Relaxed structures: Fm-3m Na2S(111) on I-42d AgGaS2(110)

7 cells of Na2S(111) on 3 of AgGaS2(110), with [1-21] along [1-10]; the film is strained by +2.2% and −3.5% in the plane and +0.5% along its normal. The learned potential PET-MAD placed the film on the substrate, for up to three pairs of terminations. DFT then relaxed up to 6 Å on each side of the interface, with the rest of the substrate held and the rest of the film rigid, and the same atoms of each slab alone.

The interface (33 Ag, 33 Ga, 70 Na and 101 S atoms), relaxed in r2SCAN+rVV10:
237
Lattice="5.0131 6.375 0 -14.6668 6.375 0 0 0 53.76" pbc="T T F"
S -10.27 5.71 6.917
S -3.71 5.71 6.917
S 2.85 5.71 6.917
S 0.042 2.32 7.571
S -8.064 8.695 7.571
S -1.504 8.695 7.571
Ag -4.293 3.533 7.89
Ag 2.267 3.533 7.89
Ga -8.569 6.538 7.945
Ga -2.009 6.538 7.945
Ga 4.551 6.538 7.945
Ag -5.84 9.908 7.89
Ag -11.163 6.259 9.223
Ag -4.603 6.259 9.223
Ag 1.957 6.259 9.223
S -7.124 5.521 9.335
S -0.564 5.521 9.335
S -8.671 11.896 9.335
Ga -7.351 3.246 9.461
Ga -0.791 3.246 9.461
Ga -8.898 9.621 9.461
S -2.923 2.438 9.681
S -11.03 8.813 9.681
S -4.47 8.813 9.681
S 0.32 2.533 11.345
S -7.787 8.908 11.345
S -1.227 8.908 11.345
Ag -0.023 0.018 11.522
Ga -4.063 3.181 11.506
Ga 2.497 3.181 11.506
Ag -8.129 6.393 11.522
Ag -1.569 6.393 11.522
Ga -5.61 9.556 11.506
S -10.494 5.462 11.618
S -3.934 5.462 11.618
S 2.626 5.462 11.618
S -3.135 2.27 13.373
S -11.242 8.645 13.373
S -4.682 8.645 13.373
Ag -7.333 3.188 13.527
Ag -0.773 3.188 13.527
Ga -11.387 6.375 13.527
Ga -4.827 6.375 13.527
Ga 1.733 6.375 13.527
Ag -8.88 9.563 13.527
S -6.999 5.699 13.681
S -0.439 5.699 13.681
S -8.545 12.074 13.681
S -10.279 5.699 15.401
S -3.719 5.699 15.401
S 2.841 5.699 15.401
Ga 0 0 15.555
Ag -4.053 3.188 15.555
Ag 2.507 3.188 15.555
Ga -8.107 6.375 15.555
Ga -1.547 6.375 15.555
Ag -5.6 9.562 15.555
S 0.145 2.27 15.708
S -7.962 8.645 15.708
S -1.402 8.645 15.708
S -7.188 5.457 17.428
S -0.629 5.457 17.428
S -8.735 11.832 17.428
Ga -7.333 3.188 17.582
Ga -0.773 3.188 17.582
Ag -11.387 6.375 17.582
Ag -4.827 6.375 17.582
Ag 1.733 6.375 17.582
Ga -8.88 9.563 17.582
S -2.945 2.511 17.735
S -11.052 8.886 17.735
S -4.492 8.886 17.735
S 0.335 2.511 19.456
S -7.772 8.886 19.456
S -1.212 8.886 19.456
Ag 0 0 19.61
Ga -4.053 3.188 19.61
Ga 2.507 3.188 19.61
Ag -8.107 6.375 19.61
Ag -1.547 6.375 19.61
Ga -5.6 9.562 19.61
S -10.468 5.457 19.763
S -3.908 5.457 19.763
S 2.651 5.457 19.763
S -3.135 2.27 21.483
S -11.242 8.645 21.483
S -4.682 8.645 21.483
Ag -7.333 3.188 21.637
Ag -0.773 3.188 21.637
Ga -11.387 6.375 21.637
Ga -4.827 6.375 21.637
Ga 1.733 6.375 21.637
Ag -8.88 9.563 21.637
S -6.999 5.699 21.791
S -0.439 5.699 21.791
S -8.545 12.074 21.791
S 2.919 5.614 23.408
S -10.239 5.66 23.486
S -3.745 5.766 23.542
Ag -4.032 3.26 23.64
Ga -14.638 6.389 23.662
Ga -8.062 6.375 23.704
Ga -1.548 6.391 23.672
Ag -5.638 9.512 23.688
S 0.19 2.274 23.796
S -8.022 8.652 23.81
S -1.37 8.671 23.789
Ag -12.076 9.488 23.783
Ag 1.702 6.234 25.429
Ga -0.753 3.224 25.647
S -7.193 5.504 25.645
S -0.701 5.491 25.572
S -8.806 11.801 25.566
S -2.894 2.402 25.749
Ga -7.284 3.212 25.674
Ag -11.364 6.221 25.65
Ga -9.022 9.504 25.688
S -4.411 8.759 25.816
Ag -4.721 6.165 25.968
S -11.139 8.775 26.02
Ga -5.836 10.024 26.968
Ga -4.173 3.667 27.092
Ag 4.267 6.576 27.187
S -7.682 8.842 27.4
S -6.108 2.671 27.517
S 0.157 2.519 27.633
S 2.184 5.463 27.76
Ga 2.39 3.241 27.891
S -10.542 5.559 27.918
S -3.335 5.462 27.962
Ag -8.077 6.293 28.146
Ag -0.565 5.464 28.372
Na -13.227 6.568 29.493
Na -2.059 3.181 29.831
Na -5.265 5.996 29.87
Na -8.812 8.959 29.855
Na -1.269 7.996 30.048
S -11.634 8.971 30.006
Na -4.676 10.484 30.083
Na 2.337 5.328 30.32
S -7.986 6.372 30.738
S -0.324 5.452 30.909
S -1.018 0.888 31.063
S -4.538 3.583 31.087
S -3.78 8.169 31.066
S -7.261 10.86 31.096
Na -10.666 6.631 31.623
Na 0.579 2.928 31.683
Na -7.109 3.914 31.897
Na -2.92 5.688 31.879
Na -6.34 8.408 31.895
Na 1.358 7.622 31.965
Na -9.628 11.424 32.037
Na -0.297 5.481 33.737
Na -7.997 6.39 33.7
Na -1.06 0.98 33.801
Na -4.527 3.668 33.812
Na -3.742 8.204 33.787
Na -7.162 10.916 33.803
Na -11.451 9.149 33.918
S -10.577 6.712 34.621
S 0.648 3.046 34.654
S -7.124 3.977 34.733
S -2.843 5.761 34.746
S -6.351 8.478 34.739
S -9.815 11.227 34.741
S 1.381 7.572 34.754
Na -1.971 3.325 35.672
Na -9.689 4.236 35.672
Na 2.273 5.147 35.672
Na -5.445 6.057 35.672
Na -13.163 6.968 35.672
Na -1.202 7.879 35.672
Na -8.92 8.789 35.672
Na 0.63 3.054 37.533
Na -7.089 3.965 37.533
Na -2.845 5.786 37.533
Na -10.563 6.697 37.533
Na 1.399 7.608 37.533
Na -6.319 8.518 37.533
Na -9.794 11.25 37.533
S -1.958 3.342 38.483
S -9.676 4.253 38.483
S 2.286 5.164 38.483
S -5.432 6.074 38.483
S -13.15 6.985 38.483
S -1.188 7.896 38.483
S -8.906 8.806 38.483
Na -1.069 0.896 39.431
Na -4.544 3.629 39.431
Na -0.3 5.45 39.431
Na -8.018 6.361 39.431
Na -3.774 8.182 39.431
Na -11.492 9.093 39.431
Na -7.249 10.914 39.431
Na -1.943 3.357 41.292
Na -9.661 4.268 41.292
Na 2.301 5.179 41.292
Na -5.418 6.09 41.292
Na -13.136 7 41.292
Na -1.174 7.911 41.292
Na -8.892 8.822 41.292
S -1.056 0.913 42.242
S -4.53 3.646 42.242
S -0.287 5.467 42.242
S -8.005 6.378 42.242
S -3.761 8.199 42.242
S -11.479 9.11 42.242
S -7.235 10.931 42.242
Na 0.594 3.016 43.185
Na -7.124 3.927 43.185
Na -2.88 5.748 43.185
Na -10.598 6.659 43.185
Na 1.363 7.57 43.185
Na -6.355 8.48 43.185
Na -9.829 11.213 43.185
Na -1.03 0.936 45.029
Na -4.505 3.668 45.029
Na -0.261 5.49 45.029
Na -7.979 6.4 45.029
Na -3.735 8.222 45.029
Na -11.454 9.132 45.029
Na -7.21 10.954 45.029
S 0.623 3.042 46.02
S -7.095 3.952 46.02
S -2.851 5.774 46.02
S -10.569 6.684 46.02
S 1.393 7.595 46.02
S -6.325 8.506 46.02
S -9.8 11.238 46.02
Na -1.963 3.332 46.89
Na -9.681 4.242 46.89
Na 2.281 5.153 46.89
Na -5.437 6.064 46.89
Na -13.155 6.975 46.89
Na -1.194 7.885 46.89
Na -8.912 8.796 46.89

The strained slab of Fm-3m Na2S(111) alone (70 Na and 35 S atoms), relaxed in r2SCAN+rVV10:
105
Lattice="5.0131 6.375 0 -14.6668 6.375 0 0 0 30.24" pbc="T T F"
Na -1.945 3.361 6.73
Na -9.663 4.271 6.727
Na 2.299 5.183 6.729
Na -5.422 6.092 6.725
Na -13.135 7.007 6.724
Na -1.177 7.91 6.724
Na -8.899 8.821 6.723
S -1.052 0.919 7.593
S -4.529 3.65 7.59
S -0.284 5.471 7.596
S -8.004 6.383 7.595
S -3.759 8.203 7.592
S -11.476 9.117 7.601
S -7.233 10.937 7.591
Na 0.604 3.025 8.582
Na -7.115 3.938 8.576
Na -2.871 5.76 8.581
Na -10.59 6.673 8.582
Na 1.374 7.576 8.572
Na -6.348 8.491 8.576
Na -9.815 11.222 8.583
Na -1.04 0.942 10.412
Na -4.512 3.674 10.411
Na -0.269 5.495 10.413
Na -7.987 6.407 10.413
Na -3.743 8.229 10.413
Na -11.462 9.141 10.417
Na -7.218 10.961 10.412
S 0.618 3.048 11.366
S -7.1 3.959 11.363
S -2.857 5.781 11.364
S -10.574 6.692 11.365
S 1.388 7.602 11.363
S -6.331 8.514 11.363
S -9.804 11.246 11.365
Na -1.972 3.333 12.299
Na -9.69 4.244 12.299
Na 2.272 5.154 12.299
Na -5.446 6.065 12.299
Na -13.164 6.976 12.299
Na -1.203 7.886 12.299
Na -8.921 8.797 12.299
Na 0.629 3.062 14.16
Na -7.089 3.973 14.16
Na -2.846 5.794 14.16
Na -10.564 6.705 14.16
Na 1.398 7.615 14.16
Na -6.32 8.526 14.16
Na -9.794 11.258 14.16
S -1.958 3.35 15.11
S -9.677 4.261 15.11
S 2.285 5.171 15.11
S -5.433 6.082 15.11
S -13.151 6.993 15.11
S -1.189 7.903 15.11
S -8.907 8.814 15.11
Na -1.07 0.904 16.058
Na -4.545 3.636 16.058
Na -0.301 5.458 16.058
Na -8.019 6.369 16.058
Na -3.775 8.19 16.058
Na -11.493 9.101 16.058
Na -7.25 10.922 16.058
Na -1.944 3.365 17.919
Na -9.662 4.276 17.919
Na 2.3 5.187 17.919
Na -5.418 6.098 17.919
Na -13.137 7.008 17.919
Na -1.175 7.919 17.919
Na -8.893 8.83 17.919
S -1.057 0.921 18.869
S -4.531 3.653 18.869
S -0.287 5.475 18.869
S -8.006 6.386 18.869
S -3.762 8.207 18.869
S -11.48 9.118 18.869
S -7.236 10.939 18.869
Na 0.593 3.024 19.812
Na -7.125 3.935 19.812
Na -2.881 5.756 19.812
Na -10.599 6.667 19.812
Na 1.363 7.577 19.812
Na -6.356 8.488 19.812
Na -9.83 11.22 19.812
Na -1.031 0.944 21.656
Na -4.506 3.676 21.656
Na -0.262 5.497 21.656
Na -7.98 6.408 21.656
Na -3.736 8.229 21.656
Na -11.454 9.14 21.656
Na -7.211 10.962 21.656
S 0.622 3.049 22.647
S -7.096 3.96 22.647
S -2.852 5.782 22.647
S -10.57 6.692 22.647
S 1.392 7.603 22.647
S -6.326 8.514 22.647
S -9.801 11.246 22.647
Na -1.964 3.34 23.517
Na -9.682 4.25 23.517
Na 2.28 5.161 23.517
Na -5.438 6.072 23.517
Na -13.156 6.982 23.517
Na -1.194 7.893 23.517
Na -8.913 8.804 23.517
